Relaxed structures from a DFT study of these cases:
- an O vacancy with added S near the interface of amorphous Al2O3 on amorphous InGaZnO4
- an O vacancy near the interface of amorphous Al2O3 on amorphous InGaZnO4

They can include metastable forms and reference structures, such as a clean host or a free molecule. Learned potentials proposed many of the starting structures, and made any amorphous part.

A periodic cell (Al52Ga20In20O157SZn20, charge +4), relaxed in r2SCAN:
270
Lattice="11 0 0 0 11 0 0 0 25.6374" pbc="T T T"
O 7.617 9.454 0.026
O 0.186 9.861 0.27
Zn 6.691 0.005 0.54
In 2.558 3.804 0.515
Zn 3.554 0.402 0.664
O 5.703 2.97 1.111
In 10.96 5.963 1.113
In 3.253 7.333 1.09
O 1.239 7.658 1.107
In 9.283 8.867 1.166
Ga 5.698 4.865 1.257
O 3.874 5.333 1.281
O 9.243 4.023 1.443
S 6.199 7.224 1.432
O 3.029 2.07 1.643
O 3.328 9.576 1.586
O 0.081 0.995 1.736
Zn 10.89 2.884 1.672
Zn 1.452 9.647 1.752
O 5.556 0.175 2.087
O 7.535 7.483 2.131
O 1.009 4.408 2.17
O 5.026 7.655 2.415
Ga 5.91 1.9 2.556
O 9.982 7.192 2.596
O 8.998 10.226 2.725
O 6.726 4.826 2.869
O 7.597 1.762 3.238
Zn 8.328 3.488 3.199
Ga 10.505 0.15 3.257
In 4.46 9.841 3.366
Ga 3.019 1.925 3.461
Zn 8.443 6.209 3.505
O 0.646 9.615 3.509
O 1.706 6.705 3.59
O 4.825 2.484 3.933
Ga 1.647 4.827 3.88
Ga 0.226 7.779 3.868
O 3.056 0.236 4.1
Zn 5.365 4.609 4.185
O 1.816 2.95 4.339
O 9.375 4.572 4.334
O 6.247 9.5 4.334
In 7.789 10.923 4.34
O 3.526 4.984 4.534
Zn 3.395 6.874 4.616
O 10.314 1.196 4.74
O 3.397 8.706 5.004
Zn 1.871 10.013 5.026
O 8.012 6.796 5.349
Zn 0.117 2.882 5.493
O 10.937 7.891 5.641
In 6.395 7.991 5.633
Ga 5.655 2.284 5.681
O 6.364 3.995 5.728
O 1.005 4.873 5.722
O 6.766 0.896 5.928
O 8.937 10.008 5.853
In 8.552 4.733 6.215
In 2.807 3.862 6.33
O 4.917 6.722 6.269
O 4.081 2.139 6.609
O 1.097 10.58 6.721
In 10.017 0.546 6.837
Zn 0.527 6.391 6.77
In 9.139 8.134 6.779
O 9.663 2.786 7.006
O 1.419 2.448 7.118
Zn 2.71 0.801 7.156
In 3.791 8.255 7.155
O 4.252 10.301 7.385
Zn 5.701 5.245 7.507
O 9.707 6.141 7.509
O 7.021 8.667 7.593
O 1.839 7.612 7.691
In 6.491 10.818 7.714
O 3.995 4.385 7.949
O 7.497 4.514 7.999
Ga 0.93 9.243 7.989
O 8.477 0.422 8.338
O 10.209 8.894 8.53
O 6.06 1.865 8.593
In 8.079 2.578 8.597
Ga 4.384 2.663 8.603
In 0.284 3.095 8.765
O 10.966 0.989 9.114
O 3.358 1.099 9.13
Zn 8.716 5.523 9.168
O 4.224 8.317 9.221
O 5.861 6.129 9.297
Ga 3.957 10.204 9.347
O 1.988 9.729 9.437
O 9.543 3.803 9.713
In 6.355 8.134 9.678
Zn 2.251 7.619 9.762
O 5.847 10.351 9.782
Zn 1.612 0.558 10.022
O 1.691 3.934 10.017
O 8.319 7.129 10.213
Ga 10.007 7.953 10.179
In 9.428 0.214 10.345
O 4.535 3.427 10.396
Ga 4.719 5.291 10.435
O 0.482 6.941 10.441
Zn 6.09 1.266 10.553
O 7.965 1.733 10.62
O 3.203 6.371 10.853
Ga 2.877 3.054 11.208
O 9.733 9.399 11.298
O 2.149 1.439 11.595
In 1.198 5.338 11.664
In 9.175 3.007 11.764
O 3.46 9.409 11.769
Zn 7.53 6.412 12.041
Ga 4.274 7.53 11.999
O 5.952 8.483 12.008
O 5.455 5.938 12.079
O 10.136 1.016 12.228
O 5.231 1.224 12.236
O 0.037 3.61 12.345
O 8.187 4.691 12.449
Zn 5.024 10.34 12.486
O 2.807 4.203 12.618
Ga 0.85 1.343 12.869
Ga 9.813 9.048 13.134
Ga 2.287 9.169 13.23
O 8.348 7.835 13.279
O 0.541 8.35 13.39
Zn 4.357 4.874 13.462
O 3.227 7.433 13.476
Ga 6.017 2.038 13.649
O 0.446 5.68 13.629
O 7.896 2.223 13.699
O 1.516 10.829 13.728
Ga 6.731 8.505 13.828
O 5.92 3.838 13.974
Al 0.017 4.034 14.126
Al 7.742 4.153 14.073
O 6.288 10.262 14.091
O 0.556 2.281 14.409
Al 0.606 7.066 14.629
O 9.519 10.095 14.616
In 9.37 1.195 14.872
O 9.375 3.87 14.902
O 7.439 5.676 15.043
O 3.099 9.339 15.041
O 5.698 7.689 15.228
O 5.347 1.525 15.34
O 4.1 5.764 15.307
Al 3.603 7.599 15.29
Al 1.905 10.562 15.454
Al 6.2 0.016 15.689
O 3.029 3.44 15.735
O 1.953 6.833 15.697
O 10.214 7.374 15.658
Al 5.791 5.812 15.816
O 0.668 4.293 15.929
Al 2.423 5.102 16.029
Al 8.644 6.611 16.006
Al 1.358 2.551 16.077
Al 9.821 9.116 16.16
O 7.832 0.437 16.251
O 2.232 1.044 16.262
Al 4.586 2.846 16.333
O 8.135 8.352 16.297
O 0.511 9.795 16.275
O 10.486 1.961 16.628
Al 9.768 3.672 16.701
O 5.709 4.202 16.728
O 5.525 9.845 16.804
Al 6.484 8.302 16.918
O 8.943 5.282 17.199
O 8.048 2.962 17.292
O 3.919 7.754 17.266
O 6.615 6.471 17.372
Al 7.222 4.485 17.598
Al 7.869 1.296 17.79
O 2.407 5.283 17.814
O 2.768 10.285 17.786
O 4.286 2.048 17.868
Al 4.191 9.385 17.85
O 1.547 2.647 18.03
Al 1.036 9.706 17.964
Al 2.654 1.145 18.095
Al 2.684 6.949 18.283
O 10.096 9.223 18.318
O 1.304 8.031 18.421
O 10.381 3.681 18.474
O 6.445 0.666 18.648
Al 10.86 1.869 18.592
Al 1.179 4.338 18.74
O 6.681 8.587 18.707
O 0.802 0.249 18.804
O 9.26 0.954 18.803
Al 7.186 6.891 19.135
Al 9.421 5.147 19.161
O 8.949 6.953 19.241
Al 10.664 7.61 19.152
O 7.426 4.897 19.314
O 0.19 5.848 19.265
Al 5.081 1.668 19.426
Al 9.462 10.383 19.562
O 4.553 9.461 19.673
Al 6.356 10.112 19.732
O 3.356 1.033 19.859
O 3.446 6.807 19.888
O 0.438 1.965 20.386
O 5.913 2.999 20.419
O 1.974 4.196 20.381
O 5.965 6.532 20.41
O 7.974 10.146 20.427
Al 0.919 0.248 20.675
Al 4.803 7.864 20.744
Al 6.202 4.786 20.809
O 2.081 9.822 20.843
O 5.62 0.512 20.913
O 9.651 4.747 20.852
O 0.022 7.83 20.872
Al 3.711 10.624 20.881
Al 2.915 5.559 21.041
O 10.383 10.443 21.027
Al 10.895 6.057 21.372
Al 1.226 3.011 21.491
O 6.106 8.887 21.592
Al 6.579 1.895 21.703
Al 1.609 8.234 21.725
O 4.357 4.785 21.815
O 1.625 6.334 21.949
O 3.566 8.087 22.072
Al 7.618 9.611 22.052
O 8.238 2.356 22.3
Al 9.042 4.231 22.413
O 7.191 4.885 22.352
O 0.959 0.475 22.505
O 2.616 2.505 22.561
O 0.111 3.701 22.612
O 3.795 10.974 22.687
O 9.867 6.104 22.834
Al 10.585 10.235 22.802
Al 4.082 3.412 22.902
O 9.043 9.068 22.931
O 7.105 0.091 23.062
O 5.558 2.396 23.086
Al 2.396 0.868 23.326
O 0.704 8.85 23.277
Al 5.334 10.901 23.545
Al 8.418 1.244 23.695
Al 9.34 7.477 23.688
Al 4.089 8.012 23.714
Al 6.63 5.735 23.793
O 9.926 0.429 24.13
O 9.274 4.004 24.238
O 5.267 6.79 24.215
Al 0.057 3.875 24.31
O 7.701 7.084 24.255
O 5.266 9.275 24.26
O 4.039 3.491 24.675
O 2.728 7.998 24.789
Al 6.526 8.233 24.922
O 2.067 0.515 24.998
Al 5.609 2.552 24.968
Al 0.925 8.376 25.005
O 5.139 0.787 25.091
O 7.541 1.902 25.145
O 6.65 4.562 25.168
O 1.047 5.047 25.182
O 10.199 7.536 25.267
O 0.394 2.514 25.371
Al 0.303 0.688 25.492
Ga 8.22 3.597 25.633

A periodic cell (Al52Ga20In20O157SZn20, charge +4), relaxed in r2SCAN:
270
Lattice="11 0 0 0 11 0 0 0 25.6374" pbc="T T T"
Ga 8.081 3.591 0.221
O 7.464 9.257 0.234
O 0.146 9.918 0.189
Ga 5.141 4.797 0.421
In 2.316 3.788 0.489
Zn 3.558 0.52 0.647
Zn 6.701 10.994 0.58
O 5.917 3.11 1.067
O 3.574 5.395 1.121
O 8.086 5.451 1.056
In 9.347 8.995 1.097
In 0.017 6.145 1.202
In 3.273 7.518 1.18
O 1.218 7.837 1.151
S 6.763 6.155 1.534
O 3.279 9.785 1.505
O 3.089 2.189 1.619
O 9.038 2.982 1.647
O 0.348 0.893 1.735
Zn 10.912 2.789 1.722
Zn 1.42 9.895 1.763
O 5.589 0.272 2.118
O 0.808 4.437 2.209
Ga 5.849 2.027 2.529
O 9.788 7.359 2.601
O 8.891 10.409 2.605
O 4.494 7.678 2.812
O 6.681 5.729 3.079
Ga 10.435 0.226 3.2
In 4.443 9.792 3.309
Ga 2.995 1.979 3.441
O 0.553 9.709 3.536
Zn 8.81 2.933 3.564
Zn 8.636 6.131 3.644
O 1.416 6.699 3.556
O 7.235 1.901 3.716
O 4.732 2.699 3.857
Ga 1.508 4.853 3.929
Ga 0.092 7.912 3.919
O 3.087 0.281 4.07
Zn 5.248 4.793 4.166
Zn 3.301 7.026 4.229
O 1.737 2.959 4.303
O 6.24 9.514 4.337
O 9.414 4.519 4.411
In 7.726 10.953 4.403
O 10.069 1.47 4.487
O 3.385 5.099 4.507
Zn 1.857 10.113 5.019
O 3.224 8.735 5.095
O 8.068 6.846 5.388
Ga 5.757 2.349 5.514
In 6.352 7.927 5.536
Zn 0.148 2.869 5.57
O 6.375 4.114 5.595
O 10.865 7.923 5.699
O 0.959 4.85 5.794
O 9.041 10.089 5.799
O 6.76 0.931 6.05
In 8.503 4.775 6.248
In 2.843 3.917 6.301
O 4.939 6.69 6.279
O 4.168 2.214 6.533
O 1.04 10.646 6.719
Zn 0.468 6.397 6.787
In 9.078 8.197 6.825
In 9.988 0.549 6.957
O 9.677 2.718 7.04
Zn 2.793 0.837 7.094
O 1.47 2.459 7.12
In 3.736 8.207 7.08
O 4.21 10.297 7.367
Zn 5.682 5.275 7.513
O 7 8.682 7.541
O 9.651 6.151 7.551
O 1.785 7.6 7.706
In 6.41 10.82 7.745
Ga 0.92 9.252 7.946
O 3.986 4.409 7.967
O 7.447 4.453 7.995
O 8.428 0.37 8.41
O 10.201 8.928 8.539
In 8.054 2.537 8.625
Ga 4.389 2.674 8.566
O 6.041 1.851 8.663
In 0.284 3.108 8.759
O 10.92 1.011 9.144
O 3.348 1.119 9.09
Zn 8.653 5.506 9.182
O 4.198 8.282 9.152
O 5.893 6.106 9.328
Ga 3.912 10.173 9.303
O 1.974 9.737 9.411
In 6.325 8.131 9.634
O 9.516 3.793 9.702
Zn 2.244 7.597 9.731
O 5.784 10.323 9.803
Zn 1.608 0.575 9.963
O 1.685 3.939 10.011
O 8.304 7.143 10.205
Ga 10.002 7.95 10.168
In 9.404 0.206 10.401
O 4.526 3.416 10.39
Ga 4.712 5.274 10.436
O 0.476 6.942 10.447
Zn 6.047 1.283 10.576
O 7.946 1.723 10.667
O 3.199 6.363 10.845
Ga 2.869 3.04 11.191
O 9.744 9.385 11.313
O 2.132 1.424 11.563
In 1.204 5.338 11.655
In 9.172 3.019 11.758
O 3.456 9.366 11.766
Zn 7.507 6.407 12.019
Ga 4.268 7.505 12.005
O 5.951 8.456 12.01
O 5.44 5.916 12.088
O 10.119 1.011 12.302
O 5.202 1.206 12.257
O 0.032 3.615 12.324
O 8.168 4.689 12.444
Zn 5.031 10.312 12.452
O 2.801 4.181 12.609
Ga 0.869 1.314 12.867
Ga 9.823 9.009 13.139
Ga 2.297 9.142 13.23
O 8.352 7.805 13.287
O 0.557 8.327 13.393
Zn 4.343 4.853 13.464
O 3.228 7.401 13.489
O 0.491 5.658 13.638
Ga 6.004 2.027 13.655
O 7.878 2.218 13.703
O 1.54 10.807 13.728
Ga 6.732 8.488 13.814
O 5.91 3.828 13.991
Al 0.047 4.013 14.107
Al 7.746 4.13 14.067
O 6.289 10.241 14.084
O 0.624 2.287 14.391
Al 0.637 7.046 14.632
O 9.545 10.074 14.609
In 9.38 1.179 14.823
O 9.403 3.845 14.87
O 7.453 5.639 15.056
O 3.107 9.309 15.053
O 5.71 7.663 15.226
O 4.104 5.74 15.322
Al 3.608 7.569 15.299
O 5.354 1.506 15.35
Al 1.917 10.538 15.452
O 10.237 7.362 15.642
O 3.038 3.421 15.746
O 1.962 6.81 15.726
Al 6.21 10.996 15.68
Al 5.798 5.785 15.811
O 0.671 4.269 15.945
Al 8.672 6.594 15.98
Al 1.378 2.525 16.075
Al 2.429 5.078 16.054
Al 9.841 9.1 16.144
O 7.851 0.41 16.223
O 2.245 1.012 16.272
Al 4.6 2.832 16.334
O 8.157 8.333 16.281
O 0.53 9.77 16.283
O 10.513 1.934 16.607
Al 9.826 3.666 16.671
O 5.728 4.182 16.737
O 5.534 9.824 16.804
Al 6.504 8.283 16.887
O 8.093 2.948 17.235
O 8.991 5.274 17.175
O 3.937 7.714 17.287
O 6.643 6.454 17.361
Al 7.278 4.473 17.54
Al 7.912 1.29 17.744
O 2.424 5.248 17.844
O 2.794 10.253 17.813
O 4.286 2.028 17.863
Al 4.209 9.344 17.857
O 1.564 2.623 18.042
Al 1.055 9.678 17.97
Al 2.661 1.116 18.098
Al 2.699 6.915 18.311
O 10.116 9.2 18.333
O 1.323 8.006 18.436
O 10.398 3.656 18.47
O 6.474 0.68 18.603
Al 10.875 1.847 18.587
O 6.729 8.591 18.671
O 0.828 0.232 18.8
O 9.272 0.924 18.793
Al 1.197 4.303 18.776
Al 7.217 6.895 19.095
Al 9.45 5.114 19.166
Al 10.682 7.588 19.16
O 7.494 4.844 19.264
O 0.21 5.827 19.276
O 8.97 6.924 19.251
Al 5.089 1.654 19.402
Al 6.395 10.138 19.639
Al 9.463 10.355 19.566
O 4.614 9.416 19.693
O 3.376 1.005 19.863
O 3.441 6.779 19.925
O 5.974 6.483 20.327
O 0.446 1.947 20.39
O 5.898 2.99 20.393
O 7.967 10.088 20.43
O 1.945 4.173 20.451
Al 0.942 0.226 20.661
Al 6.307 4.75 20.693
Al 4.834 7.811 20.778
O 2.109 9.784 20.84
O 5.657 0.476 20.868
O 9.698 4.707 20.866
O 0.022 7.81 20.887
Al 3.74 10.588 20.868
O 10.395 10.431 21.021
Al 2.908 5.541 21.093
Al 10.897 6.041 21.377
Al 1.167 2.983 21.557
Al 6.545 1.877 21.685
Al 1.62 8.21 21.74
O 6.132 8.73 21.723
O 4.337 4.828 21.924
O 1.609 6.316 21.984
O 3.588 8.017 22.115
Al 7.616 9.556 22.06
O 7.269 4.88 22.206
O 8.198 2.323 22.289
Al 9.066 4.152 22.428
O 0.991 0.468 22.479
O 2.595 2.536 22.638
O 10.987 3.574 22.694
O 3.827 10.938 22.669
Al 10.6 10.236 22.795
O 9.911 6.037 22.877
O 9.067 9.061 22.948
O 5.486 2.343 23.043
Al 4.071 3.436 22.958
O 7.098 0.024 23.079
Al 2.433 0.853 23.295
O 0.73 8.859 23.271
Al 6.669 5.681 23.636
Al 5.337 10.822 23.577
Al 8.403 1.236 23.696
Al 9.381 7.449 23.674
Al 4.084 7.94 23.766
O 9.944 0.469 24.095
O 7.7 7.052 24.111
O 5.26 9.199 24.307
O 9.143 3.938 24.361
Al 10.908 3.912 24.379
O 5.304 6.714 24.387
O 4.073 3.557 24.773
O 6.507 4.318 24.752
O 2.719 7.964 24.814
Al 5.749 2.485 24.88
Al 6.548 8.137 24.869
O 2.079 0.545 24.957
Al 0.941 8.422 25.012
O 5.131 0.771 25.077
O 7.5 1.797 25.129
O 0.876 5.12 25.21
O 10.202 7.586 25.261
Al 0.339 0.724 25.436
O 0.464 2.562 25.397

A periodic cell (Al52Ga20In20O157SZn20, charge +3, net moment 1 μB), relaxed in r2SCAN:
270
Lattice="11 0 0 0 11 0 0 0 25.6374" pbc="T T T"
O 0.21 9.965 0.205
Ga 8.299 3.869 0.341
O 7.489 9.29 0.326
In 2.329 3.834 0.455
Ga 5.165 4.747 0.485
Zn 6.869 0.103 0.573
Zn 3.585 0.493 0.663
O 5.774 3.016 1.036
O 3.587 5.409 1.123
In 10.887 6.144 1.112
In 9.398 9.082 1.107
O 8.913 5.418 1.181
In 3.233 7.491 1.23
O 1.195 7.808 1.16
O 3.053 2.189 1.577
O 8.993 2.694 1.558
O 3.289 9.748 1.551
O 0.394 0.977 1.711
Zn 10.889 2.874 1.678
Zn 1.425 9.863 1.784
S 6.51 7.071 1.91
O 5.613 0.235 2.086
O 6.056 5.511 2.138
O 0.846 4.469 2.166
Ga 5.785 1.988 2.508
O 9.824 7.585 2.6
O 8.862 10.536 2.589
O 4.451 7.691 2.945
Ga 10.433 0.319 3.135
Zn 8.608 6.105 3.111
In 4.431 9.867 3.348
Ga 2.919 2.006 3.388
Zn 8.789 2.936 3.469
O 0.533 9.795 3.537
O 1.381 6.746 3.645
O 7.141 1.989 3.747
O 4.657 2.715 3.801
Zn 5.109 4.769 3.87
Ga 1.432 4.874 3.909
Ga 0.054 7.985 3.93
O 3.054 0.33 4.069
O 9.273 4.61 4.203
O 1.687 2.966 4.299
In 7.766 0.066 4.432
O 10.007 1.546 4.415
Zn 3.217 7.04 4.375
O 3.313 5.106 4.485
O 6.175 9.709 4.469
Zn 1.816 10.17 5.012
O 8.025 6.937 5.061
O 3.196 8.8 5.112
Ga 5.791 2.441 5.432
O 6.271 4.269 5.357
In 6.32 7.968 5.436
Zn 0.122 2.808 5.583
O 10.891 8.02 5.73
O 0.876 4.821 5.781
O 9.044 10.143 5.805
In 8.323 4.982 5.979
O 6.865 1.11 6.12
O 4.906 6.752 6.231
In 2.819 3.903 6.251
O 4.215 2.243 6.499
Zn 0.409 6.401 6.72
In 9.03 8.234 6.736
O 1.054 10.65 6.741
In 10.013 0.473 7.087
Zn 2.821 0.854 7.079
O 1.504 2.443 7.115
O 9.747 2.594 7.081
In 3.738 8.249 7.087
Zn 5.62 5.309 7.44
O 9.52 6.209 7.39
O 4.235 10.328 7.357
O 6.977 8.683 7.475
O 1.795 7.548 7.679
In 6.409 10.849 7.705
O 7.409 4.434 7.767
O 3.954 4.425 7.928
Ga 0.919 9.19 7.886
O 8.401 0.326 8.463
In 8.041 2.543 8.516
Ga 4.385 2.689 8.53
O 10.194 8.914 8.483
O 6.035 1.87 8.674
In 0.258 3.086 8.737
Zn 8.555 5.515 9.023
O 3.347 1.119 9.088
O 4.214 8.292 9.144
O 10.908 0.993 9.201
O 5.905 6.078 9.278
Ga 3.928 10.189 9.294
O 1.983 9.705 9.358
O 9.453 3.841 9.617
In 6.33 8.13 9.595
Zn 2.223 7.601 9.714
O 5.795 10.328 9.784
Zn 1.608 0.525 9.963
O 1.652 3.913 9.992
O 8.285 7.132 10.138
Ga 9.981 7.944 10.112
O 4.495 3.416 10.354
Ga 4.697 5.27 10.397
O 0.452 6.932 10.414
In 9.367 0.221 10.455
Zn 6.048 1.307 10.571
O 7.944 1.767 10.637
O 3.189 6.367 10.81
Ga 2.843 3.011 11.165
O 9.749 9.367 11.285
O 2.105 1.394 11.564
In 1.193 5.33 11.633
In 9.151 3.066 11.702
O 3.428 9.358 11.775
O 5.428 5.903 12.043
Zn 7.483 6.394 11.981
Ga 4.253 7.496 11.986
O 5.932 8.445 11.993
O 5.199 1.191 12.25
O 10.983 3.649 12.291
O 10.095 1.011 12.361
O 8.132 4.686 12.444
Zn 5.025 10.296 12.441
O 2.804 4.177 12.56
Ga 0.871 1.253 12.899
Ga 9.813 8.952 13.102
O 8.321 7.785 13.236
Ga 2.289 9.113 13.257
Zn 4.334 4.841 13.445
O 0.546 8.281 13.392
O 3.236 7.37 13.484
O 0.541 5.621 13.64
Ga 5.972 2.009 13.672
O 7.841 2.198 13.709
Ga 6.709 8.45 13.814
O 1.509 10.759 13.785
O 5.889 3.813 13.985
Al 0.038 3.995 14.097
Al 7.731 4.106 14.066
O 6.265 10.207 14.083
O 0.716 2.334 14.344
Al 0.629 7.003 14.64
O 9.517 10.02 14.565
In 9.324 1.131 14.802
O 9.395 3.82 14.862
O 7.438 5.61 15.055
O 3.093 9.262 15.061
O 5.708 7.626 15.231
O 4.105 5.702 15.311
Al 3.616 7.529 15.304
O 5.336 1.467 15.364
Al 1.902 10.471 15.527
O 10.196 7.29 15.608
O 1.959 6.782 15.73
Al 6.187 10.948 15.689
O 3.038 3.385 15.753
Al 5.795 5.732 15.831
O 0.661 4.247 15.975
Al 2.434 5.045 16.046
Al 8.639 6.528 16.034
Al 1.368 2.499 16.056
Al 9.81 9.033 16.067
O 7.836 0.34 16.222
O 2.223 0.985 16.269
O 8.153 8.288 16.307
O 0.473 9.699 16.316
Al 4.577 2.777 16.372
O 10.495 1.885 16.535
Al 9.786 3.594 16.679
O 5.711 4.13 16.76
O 5.519 9.771 16.808
Al 6.497 8.239 16.926
O 8.055 2.857 17.239
O 8.935 5.187 17.198
O 3.936 7.669 17.277
O 6.638 6.409 17.373
Al 7.25 4.374 17.602
O 2.737 10.187 17.737
Al 7.895 1.196 17.767
O 2.489 5.202 17.824
Al 4.174 9.308 17.845
O 4.264 1.954 17.894
O 1.531 2.585 18.027
Al 0.99 9.599 18.02
Al 2.617 1.056 18.104
Al 2.7 6.872 18.308
O 10.331 3.549 18.49
O 1.345 7.961 18.525
O 10.158 9.116 18.476
O 6.468 0.588 18.627
Al 10.87 1.801 18.616
Al 1.182 4.288 18.689
O 6.733 8.524 18.706
O 0.845 0.199 18.806
O 9.296 0.851 18.774
O 0.161 5.748 19.007
Al 7.2 6.816 19.138
Al 9.457 5.07 19.182
O 7.442 4.768 19.322
O 8.944 6.856 19.296
Al 10.689 7.47 19.254
Al 5.086 1.569 19.434
O 4.553 9.35 19.649
Al 9.479 10.313 19.614
Al 6.374 10.018 19.731
O 3.288 0.934 19.88
O 3.426 6.757 19.93
O 0.467 1.916 20.418
O 1.97 4.188 20.365
O 5.944 6.422 20.354
O 5.909 2.859 20.465
O 7.982 10.153 20.468
Al 1.001 0.186 20.67
O 5.545 0.388 20.836
Al 6.168 4.664 20.758
Al 4.824 7.776 20.751
O 9.699 4.729 20.918
O 2.118 9.704 20.875
Al 3.756 10.528 20.882
O 0.054 7.532 21.002
O 10.459 10.368 21.041
Al 2.935 5.509 21.077
Al 1.318 2.96 21.488
O 6.156 8.782 21.537
Al 10.99 5.799 21.73
Al 6.568 1.658 21.786
O 4.398 4.746 21.811
Al 1.637 8.14 21.783
O 1.731 6.245 22.13
O 3.654 7.961 22.145
Al 7.599 9.605 22.091
O 8.231 2.343 22.239
O 7.171 4.88 22.292
Al 8.857 4.16 22.357
O 1.034 0.475 22.484
O 2.717 2.48 22.584
O 0.343 3.897 22.59
O 3.846 10.848 22.703
Al 10.618 10.262 22.823
Al 4.158 3.416 22.945
O 6.954 0.069 22.952
O 9.063 9.095 22.963
O 5.588 2.398 23.1
O 9.805 5.92 23.093
Al 2.492 0.821 23.293
O 0.752 8.866 23.275
Al 5.334 10.698 23.642
Al 6.668 5.721 23.744
Al 9.325 7.484 23.707
Al 4.102 7.851 23.808
Al 8.7 1.71 23.854
O 10.028 0.564 24.122
O 9.239 3.545 24.226
O 7.644 7.128 24.159
Al 0.011 3.977 24.272
O 5.321 9.07 24.348
O 5.238 6.576 24.455
O 4.162 3.633 24.74
O 2.736 7.985 24.849
Al 5.789 2.393 24.923
O 2.133 0.564 24.959
O 6.746 4.491 25.027
Al 0.953 8.435 25.02
O 5.114 0.712 25.077
O 7.492 1.742 25.138
O 0.907 5.179 25.163
O 10.213 7.693 25.221
Al 6.519 8.044 25.166
O 0.542 2.629 25.335
Al 0.414 0.777 25.45
